Relaxed structures from a DFT study of an N dangling bond (backed by three Ga) near the interface of SiO2 on the polar faces of GaN

They can include metastable forms and reference structures, such as a clean host or a free molecule. Learned potentials proposed many of the starting structures, and made any amorphous part.

A periodic cell (Ga158H11N150O146Si66, net moment 1 μB), relaxed in HSE06:
531
Lattice="11.0371 11.4701 0 -11.9201 11.4701 0 0.483 -0.349 25.1699" pbc="T T T"
N -9.174 8.859 0.444
N 2.306 8.861 0.446
N -3.019 7.219 0.513
N -3.465 18.682 0.51
N -6.886 11.125 0.617
N 4.596 11.127 0.615
N -2.098 4.199 0.709
N 3.223 5.745 0.724
N 0.119 6.493 0.727
N -6.067 8.022 0.697
N 5.411 8.022 0.699
N -2.54 15.664 0.707
N 2.782 17.214 0.723
N -0.32 17.953 0.72
N -0.768 9.576 0.833
N -5.675 16.361 0.752
N 5.807 16.361 0.752
N -1.166 1.215 0.924
N 1.009 3.482 0.86
N -3.759 10.364 0.857
N 7.713 10.359 0.865
N 1.45 11.941 0.854
N -10.027 11.951 0.858
N -1.608 12.67 0.915
N -4.725 13.406 0.908
N 6.756 13.406 0.91
N 0.569 14.946 0.857
N -7.811 14.204 0.972
N 3.668 14.201 0.972
N -1.204 21.035 1.027
Ga -7.403 9.358 1.224
Ga 4.074 9.361 1.225
Ga -1.677 19.186 1.243
Ga -3.466 5.447 1.268
Ga 1.881 7.075 1.271
Ga -1.224 7.748 1.26
Ga -4.28 8.557 1.331
Ga 7.197 8.555 1.335
Ga -10.423 10.113 1.315
Ga 1.03 10.1 1.321
Ga -3.911 16.909 1.268
Ga 1.438 18.544 1.27
Ga -2.505 2.453 1.448
Ga 2.763 4.007 1.442
Ga -0.356 4.753 1.37
Ga 4.996 6.213 1.378
Ga -5.163 11.594 1.395
Ga 6.313 11.595 1.399
Ga -8.198 12.367 1.362
Ga 3.278 12.364 1.361
Ga -2.945 13.913 1.443
Ga 2.322 15.476 1.441
Ga -0.797 16.214 1.367
Ga 4.556 17.683 1.376
Ga 0.564 1.719 1.511
Ga -2.024 10.9 1.499
Ga 9.437 10.924 1.496
Ga 0.123 13.182 1.504
Ga -6.043 14.667 1.531
Ga 5.436 14.667 1.531
N -1.23 7.786 3.248
N -7.388 9.326 3.224
N 4.089 9.328 3.225
N -1.674 19.249 3.246
N -0.335 4.735 3.326
N -3.423 5.507 3.258
N -6.495 6.266 3.316
N 4.983 6.266 3.317
N 1.896 7.057 3.253
N -4.291 8.545 3.282
N 7.186 8.544 3.285
N -10.45 10.084 3.288
N 1.02 10.079 3.283
N -8.242 12.371 3.339
N 3.234 12.37 3.338
N -0.776 16.202 3.323
N -3.865 16.975 3.257
N 1.454 18.526 3.251
N 0.581 1.689 3.429
N -2.531 2.452 3.398
N 2.764 3.988 3.374
N -2.063 10.854 3.421
N 9.408 10.864 3.428
N -5.171 11.6 3.352
N 6.306 11.601 3.355
N 0.139 13.156 3.423
N -2.971 13.917 3.393
N -6.055 14.671 3.443
N 5.423 14.672 3.443
N 2.322 15.457 3.372
Ga 0.118 6.533 3.906
Ga -2.974 7.271 3.938
Ga -6.067 8.058 3.924
Ga 5.41 8.058 3.926
Ga -9.13 8.823 3.933
Ga 2.346 8.825 3.932
Ga -0.738 9.55 3.948
Ga 2.772 17.25 3.949
Ga -0.322 18 3.905
Ga -3.419 18.739 3.939
Ga -1.181 21.024 3.935
Ga -1.194 1.185 4.03
Ga 0.997 3.486 4.001
Ga -2.107 4.254 3.967
Ga -5.166 5.007 3.981
Ga 3.213 5.78 3.95
Ga -3.845 10.323 3.972
Ga 7.63 10.324 3.975
Ga -6.937 11.087 3.963
Ga 4.54 11.088 3.965
Ga -10.009 11.86 3.971
Ga 1.467 11.855 3.967
Ga -1.634 12.649 4.025
Ga -4.732 13.38 4.012
Ga 6.746 13.381 4.014
Ga -7.839 14.16 4.006
Ga 3.639 14.159 4.004
Ga 0.556 14.952 3.998
Ga -2.548 15.72 3.964
Ga -5.608 16.477 3.982
N 0.995 3.469 5.931
N -2.11 4.251 5.916
N -5.176 5.008 5.927
N 3.226 5.768 5.895
N 0.124 6.528 5.878
N -2.976 7.282 5.9
N -6.056 8.054 5.896
N 5.422 8.054 5.897
N -9.13 8.832 5.894
N 2.348 8.833 5.894
N -0.733 9.561 5.9
N -3.845 10.327 5.926
N 7.632 10.326 5.929
N -6.936 11.093 5.926
N 4.542 11.093 5.927
N -10.027 11.857 5.922
N 1.451 11.855 5.919
N -4.748 13.39 5.946
N 6.73 13.391 5.948
N 0.553 14.937 5.928
N -2.552 15.72 5.914
N -5.618 16.478 5.927
N 2.784 17.238 5.894
N -0.317 17.997 5.876
N -3.417 18.751 5.9
N -1.175 21.031 5.893
N -1.636 12.638 5.971
N 9.843 12.64 5.975
N -7.845 14.169 5.954
N 3.633 14.168 5.953
Ga -0.334 4.737 6.53
Ga 1.903 7.043 6.503
Ga -1.211 7.795 6.535
Ga -2.066 10.822 6.543
Ga 9.413 10.822 6.541
Ga -2.983 13.927 6.535
Ga 8.495 13.928 6.537
Ga -0.775 16.206 6.528
Ga 1.462 18.512 6.502
Ga -1.652 19.266 6.532
Ga 0.593 1.678 6.566
Ga 2.748 4 6.555
Ga -3.428 5.514 6.591
Ga 4.981 6.276 6.57
Ga -4.293 8.55 6.568
Ga 7.185 8.55 6.568
Ga -7.369 9.314 6.572
Ga 4.109 9.314 6.572
Ga 1.013 10.084 6.572
Ga -5.167 11.602 6.565
Ga 6.311 11.603 6.567
Ga -8.27 12.367 6.555
Ga 3.207 12.367 6.554
Ga 0.151 13.146 6.563
Ga -6.064 14.692 6.554
Ga 5.414 14.692 6.554
Ga 2.306 15.469 6.554
Ga -3.869 16.983 6.59
Ga 4.54 17.746 6.569
Ga 0.57 21.554 6.569
N 1.925 7.045 8.43
N 1.484 18.515 8.429
N 0.605 1.669 8.521
N 2.716 4.011 8.495
N -0.341 4.716 8.472
N 4.986 6.272 8.532
N -1.219 7.798 8.489
N -4.284 8.556 8.532
N 7.195 8.556 8.532
N -7.354 9.314 8.546
N 4.125 9.314 8.547
N 1.013 10.092 8.547
N -2.046 10.809 8.492
N 9.433 10.809 8.491
N -5.158 11.608 8.521
N 6.321 11.608 8.522
N -8.279 12.371 8.505
N 3.199 12.371 8.504
N 0.163 13.138 8.519
N -3.001 13.924 8.461
N 8.477 13.925 8.463
N -6.078 14.699 8.5
N 5.4 14.7 8.5
N 2.274 15.481 8.493
N -0.782 16.185 8.47
N 4.545 17.742 8.532
N -1.66 19.269 8.486
N 0.572 21.562 8.545
N -3.45 5.51 8.554
N -3.891 16.98 8.553
Ga 0.156 6.52 8.997
Ga -1.654 12.643 9.007
Ga 9.825 12.643 9.007
Ga -0.286 17.99 8.995
Ga -2.109 4.221 9.124
Ga 2.33 8.795 9.137
Ga -6.934 11.132 9.119
Ga 4.544 11.133 9.119
Ga -4.758 13.418 9.124
Ga 6.72 13.419 9.125
Ga -7.873 14.199 9.057
Ga 3.606 14.199 9.057
Ga -2.551 15.691 9.123
Ga 1.888 20.265 9.135
Ga 0.973 3.46 9.181
Ga 3.212 5.773 9.173
Ga -2.97 7.284 9.194
Ga -6.019 8.025 9.201
Ga 5.459 8.025 9.201
Ga -0.733 9.543 9.202
Ga -3.807 10.34 9.161
Ga 7.672 10.341 9.16
Ga -10.015 11.864 9.221
Ga 1.463 11.865 9.222
Ga 0.532 14.93 9.18
Ga -5.658 16.455 9.236
Ga 5.82 16.455 9.236
Ga 2.77 17.243 9.172
Ga -3.411 18.754 9.193
Ga -1.174 21.013 9.201
N 0.219 6.52 10.862
N -1.689 12.654 10.883
N 9.79 12.654 10.883
N -7.935 14.229 10.94
N 3.543 14.229 10.94
N -0.223 17.99 10.86
N -2.126 4.206 11.062
N 3.224 5.766 11.095
N 2.371 8.801 11.084
N -3.739 10.369 11.108
N 7.74 10.369 11.107
N -6.947 11.15 11.101
N 4.531 11.15 11.101
N -4.798 13.426 11.071
N 6.68 13.427 11.072
N -2.567 15.676 11.06
N 2.782 17.236 11.095
N 1.929 20.271 11.083
N 0.894 3.43 11.202
N -2.972 7.271 11.171
N -5.997 8.051 11.219
N 5.482 8.051 11.219
N -0.689 9.486 11.242
N 0.452 14.899 11.201
N -5.707 16.426 11.248
N 5.772 16.426 11.249
N -3.413 18.741 11.17
N -1.131 20.956 11.241
N -9.993 11.875 11.278
N 1.486 11.876 11.278
Ga -7.353 9.34 11.46
Ga 4.126 9.34 11.46
Ga -0.379 4.843 11.597
Ga -0.82 16.313 11.596
Ga 0.432 1.573 11.689
Ga -1.134 7.596 11.66
Ga -1.942 10.908 11.666
Ga 9.537 10.908 11.666
Ga -5.123 11.63 11.689
Ga 6.356 11.63 11.688
Ga -8.176 12.517 11.725
Ga 3.303 12.518 11.725
Ga -0.009 13.044 11.689
Ga -3 13.885 11.652
Ga 8.478 13.885 11.652
Ga -6.204 14.589 11.715
Ga 5.274 14.589 11.716
Ga -1.575 19.066 11.659
Ga 2.713 3.998 11.78
Ga -3.462 5.449 11.764
Ga 1.891 7 11.774
Ga 2.271 15.468 11.78
Ga -3.903 16.919 11.763
Ga 1.449 18.47 11.773
Ga -4.211 8.622 11.877
Ga 7.268 8.621 11.876
Ga 1.093 10.033 11.915
Ga 0.652 21.503 11.915
Ga 4.91 6.268 11.953
Ga 4.468 17.738 11.953
O -0.855 6.042 13.049
O -1.296 17.51 13.048
O -0.962 11.803 13.168
O 10.517 11.802 13.168
O -7.046 13.524 13.199
O 4.431 13.526 13.2
H 2.722 3.93 13.31
H 1.669 6.939 13.287
H 2.279 15.4 13.309
H 1.227 18.41 13.286
O -5.275 11.319 13.431
O 6.204 11.319 13.43
O -2.972 13.466 13.414
O 8.508 13.466 13.414
O -3.294 5.305 13.553
O -3.735 16.774 13.552
O -4.083 8.954 13.668
O 7.397 8.954 13.666
O -9.996 9.768 13.659
O 1.479 9.767 13.659
O 4.783 6.382 13.778
O 4.342 17.852 13.778
Si -1.876 5.577 14.239
Si -2.094 12.403 14.236
Si 9.386 12.402 14.236
Si -2.318 17.046 14.237
Si -4.407 10.371 14.388
Si 7.072 10.371 14.387
O -2.98 11.129 14.726
O 8.499 11.128 14.726
Si -6.971 13.891 14.804
Si 4.507 13.892 14.805
O 3.146 8.064 14.922
Si -9.098 9.485 14.949
Si 2.379 9.484 14.948
O -5.868 15.097 14.88
O 5.61 15.097 14.882
O 2.707 19.535 14.923
O -1.338 4.25 14.962
O -7.932 10.623 14.975
O 3.547 10.621 14.971
O -1.78 15.721 14.962
Si 3.923 6.662 15.115
Si 3.482 18.132 15.116
O 2.812 5.475 15.311
O -1.864 6.819 15.275
O -8.42 14.379 15.326
O 3.059 14.38 15.33
O 2.37 16.946 15.308
O -2.306 18.29 15.272
O -0.894 1.68 15.45
O -1.336 13.15 15.45
O 0.975 3.497 15.681
O -5.37 10.252 15.699
O 6.109 10.251 15.697
O -6.508 12.663 15.732
O 4.969 12.662 15.731
O 0.533 14.968 15.682
Si -0.59 3.201 15.928
Si 2.485 4.017 15.925
Si -1.033 14.671 15.929
Si 2.043 15.489 15.925
O -4.11 5.825 16.034
Si -6.739 11.075 15.978
Si 4.739 11.073 15.975
O -4.552 17.295 16.032
Si -5.147 15.771 16.168
Si 6.332 15.77 16.17
O 1.519 9.561 16.3
O 1.078 21.03 16.3
Si -2.963 6.928 16.441
Si -3.405 18.398 16.438
O -6.697 6.761 16.53
O 4.782 6.763 16.528
O -3.295 8.503 16.669
O 8.183 8.503 16.667
O -4.022 14.754 16.708
O 7.458 14.753 16.708
O -0.988 9.852 16.858
O -1.428 21.319 16.859
O -6.298 15.899 17.304
O 5.182 15.898 17.307
O -1.134 3.335 17.465
O 2.617 4.112 17.509
Si -2.463 9.633 17.495
Si 0.484 9.578 17.509
Si 9.016 9.632 17.494
O -7.226 10.798 17.494
O 4.251 10.794 17.489
O -1.577 14.805 17.466
O 2.172 15.589 17.509
Si 0.044 21.046 17.51
O -3.373 10.956 17.687
O 8.107 10.956 17.685
Si 5.268 5.921 17.848
O -2.366 6.449 17.864
Si 4.827 17.39 17.851
O -2.808 17.918 17.861
Si -2.661 3.189 18.046
Si -3.104 14.66 18.046
O 0.525 8.154 18.302
O 0.088 19.623 18.304
O -10.582 10.781 18.53
O 0.897 10.782 18.529
O -4.878 6.413 18.683
O 6.6 6.414 18.681
O -3.351 13.276 18.822
O 8.13 13.275 18.821
Si 2.747 4.855 18.916
O 4.061 5.809 18.909
Si 2.305 16.326 18.919
O 3.621 17.278 18.913
O -2.102 9.189 19.014
O 9.376 9.188 19.015
Si -7.036 11.276 19.027
Si 4.443 11.275 19.022
Si -3.908 11.774 18.995
Si 7.57 11.774 18.992
O -3.121 4.347 19.092
Si -3.345 5.954 19.059
O -3.564 15.818 19.092
Si -3.788 17.425 19.057
O 1.458 5.788 19.209
O -5.495 11.725 19.163
O 5.983 11.727 19.155
O 1.019 17.26 19.218
O -7.922 12.611 19.283
O 3.555 12.609 19.277
Si 0.989 7.287 19.593
Si 0.548 18.759 19.599
O 2.911 3.64 19.946
O 2.469 15.107 19.945
O -7.454 10.033 20.008
O 4.029 10.031 20.003
Si -10.727 11.32 20.057
Si 0.755 11.317 20.057
O 2.267 8.031 20.238
O 1.822 19.506 20.249
O 1.649 1.388 20.272
O -3.319 11.076 20.34
O 8.155 11.075 20.338
O 1.212 12.854 20.278
Si -8.791 13.554 20.282
Si 2.692 13.552 20.281
O -2.878 6.61 20.449
Si -2.043 10.096 20.361
Si 9.433 10.097 20.36
O -3.322 18.085 20.446
O -0.777 11.088 20.489
O 10.697 11.09 20.488
O -0.25 7.127 20.647
O -0.695 18.6 20.647
Si -8.611 9.366 20.943
Si 2.872 9.359 20.935
O 1.685 10.448 21.043
O -9.798 10.456 21.047
Si -1.713 7.356 21.291
Si -2.158 18.829 21.291
O -2.002 8.941 21.473
O -2.448 20.414 21.475
O 3.525 13.649 21.659
O -7.967 13.651 21.665
O -6.564 11.516 22.349
O 4.92 11.514 22.353
O -8.243 8.933 22.471
O 3.244 8.918 22.459
O -1.83 6.757 22.817
Si -7.093 12.95 22.808
Si 4.392 12.949 22.808
O -2.278 18.223 22.813
O -5.751 8.963 23.424
O 5.722 8.965 23.428
O 4.932 4.5 23.503
O 1.136 7.649 23.527
O 4.494 15.964 23.506
O -0.862 16.073 23.549
O 0.698 19.105 23.519
O -1.681 2.236 23.63
O -3.11 4.414 23.645
O -0.418 4.606 23.553
O 2.337 5.046 23.572
O -5.89 13.723 23.577
O -2.129 13.708 23.625
O 5.597 13.72 23.577
O -3.555 15.886 23.648
O 1.9 16.505 23.57
O 1.123 1.189 23.75
O -4.502 6.571 23.664
O 6.97 6.568 23.664
O 0.681 12.65 23.748
O 4.273 6.925 23.82
O -3.161 8.643 23.839
O 8.309 8.637 23.841
Si 2.306 8.699 23.784
Ga -5.876 10.704 23.791
O -1.57 10.656 23.846
Ga 5.622 10.707 23.791
O -4.132 11.226 23.828
O 7.369 11.219 23.823
O 3.836 18.39 23.816
Si 1.845 20.173 23.787
Ga 0.774 5.9 23.937
Si -2.95 7.058 23.943
O -9.827 10.201 23.899
O 1.67 10.201 23.878
O 9.935 10.637 23.905
Ga 0.337 17.361 23.929
Si -3.396 18.524 23.939
O -8.223 12.508 23.953
O 3.257 12.516 23.951
Ga -5.317 15.482 23.969
Ga 6.168 15.479 23.969
Ga -0.619 0.89 24.118
Si -1.681 3.774 24.055
Si 3.783 5.393 24.098
Si -5.74 7.563 24.098
Si 5.737 7.565 24.1
Ga -1.063 12.366 24.11
Si -2.126 15.244 24.053
Si 3.345 16.859 24.097
Si -3.034 10.172 24.26
Si 8.459 10.161 24.272
Si 1.88 11.75 24.266
Si -9.606 11.751 24.269
H 1.501 3.074 25.009
H -0.341 9.348 24.989
H 1.063 14.541 25.006
H -4.271 13.022 25.054
H 7.213 13.021 25.056
H -7.246 13.87 25.128
H 4.231 13.868 25.128
